Relaxed point defects in Ti3VO8 (C222)

Each is one defect in a periodic cell, named by the atoms that it adds and removes. Nearby atoms may have rearranged, and its site needn't be the most stable one. Unless it was free, the lattice is the bulk crystal's, which may come from another functional.

One V vacancy (O64Ti24V7, net moment 3 μB), relaxed in r2SCAN+U:
95
Lattice="0 9.0102 -5.727 0 18.0204 0 10.6578 -9.0102 11.454" pbc="T T T"
O 1.237 17.716 -4.272
Ti 1.294 24.932 -4.272
V 2.558 22.55 -2.972
O 0.033 6.77 -2.941
V 2.512 13.624 -2.928
O 2.64 20.584 -2.873
Ti 1.27 11.123 -1.569
O 1.194 18.333 -1.563
O 1.446 4.231 -1.517
O 1.456 13.289 -1.527
Ti 1.232 20.257 -1.425
O 1.327 9.356 -1.335
Ti 4.038 15.762 -1.338
Ti 2.785 4.499 -0.072
O 0.051 6.998 -0.072
Ti 2.771 13.48 -0.079
O 0.027 2.013 -0.004
O 2.659 2.54 -0.017
O 2.695 6.457 -0.018
O 5.305 10.98 0.033
O 2.648 11.547 0.001
O 2.691 15.424 -0.022
Ti 5.281 18.042 -0.001
O 5.298 20.013 -0.004
Ti 1.346 6.853 1.241
O 1.364 -0.334 1.255
O 1.393 4.781 1.441
O 6.566 8.684 1.447
O 4.006 9.276 1.415
Ti 3.832 11.171 1.425
O 6.601 17.752 1.426
O 4.026 18.333 1.432
Ti 3.88 2.22 1.457
O 3.877 4.228 1.481
Ti 6.625 6.743 1.515
O 3.905 13.197 1.488
O 1.432 13.713 1.459
O 6.705 13.817 1.527
O 2.655 2.579 2.845
O 2.646 6.39 2.841
O 7.961 6.401 2.835
V 7.897 13.512 2.791
O 2.697 15.364 2.816
O 5.348 16.114 2.848
V 5.337 0.098 2.878
O 5.303 1.898 2.867
O 7.961 2.618 2.865
V 7.939 4.41 2.859
O 5.305 7.073 2.859
V 5.312 9.052 2.86
O 5.282 10.868 2.869
O 7.929 11.613 2.865
O 7.977 15.44 2.863
Ti 4.154 -2.265 4.229
O 3.948 4.783 4.231
O 6.717 13.223 4.247
O 3.961 13.789 4.248
O 9.212 13.816 4.248
O 4.069 -0.328 4.28
O 6.609 0.325 4.329
O 6.699 4.218 4.346
O 9.247 4.775 4.271
O 4.029 8.682 4.304
O 6.585 9.318 4.312
O 9.281 8.618 4.376
Ti 6.654 11.222 4.384
Ti 9.307 15.723 4.386
Ti 6.681 2.275 4.495
O 5.347 -2.017 5.695
Ti 5.324 -0.022 5.721
O 7.995 2.564 5.741
Ti 8.075 4.548 5.673
O 5.339 7.029 5.725
O 10.601 11.006 5.697
O 7.957 11.531 5.721
Ti 7.959 13.513 5.718
O 7.99 15.495 5.715
Ti 10.622 0.026 5.834
O 7.995 6.473 5.777
O 9.294 0.359 7.022
O 6.689 -4.214 7.14
Ti 6.787 6.859 7.119
Ti 9.434 11.312 7.124
O 9.255 13.21 7.122
O 9.422 9.303 7.238
Ti 9.376 2.144 7.33
O 9.179 4.256 7.265
O 10.644 7.101 8.549
O 10.635 2.245 8.6
V 10.589 8.911 8.577
O 10.633 11.01 8.572
Ti 9.438 -2.189 9.781
O 9.393 8.703 9.926
Ti 10.592 -0.003 11.273
O 10.637 7.02 11.427
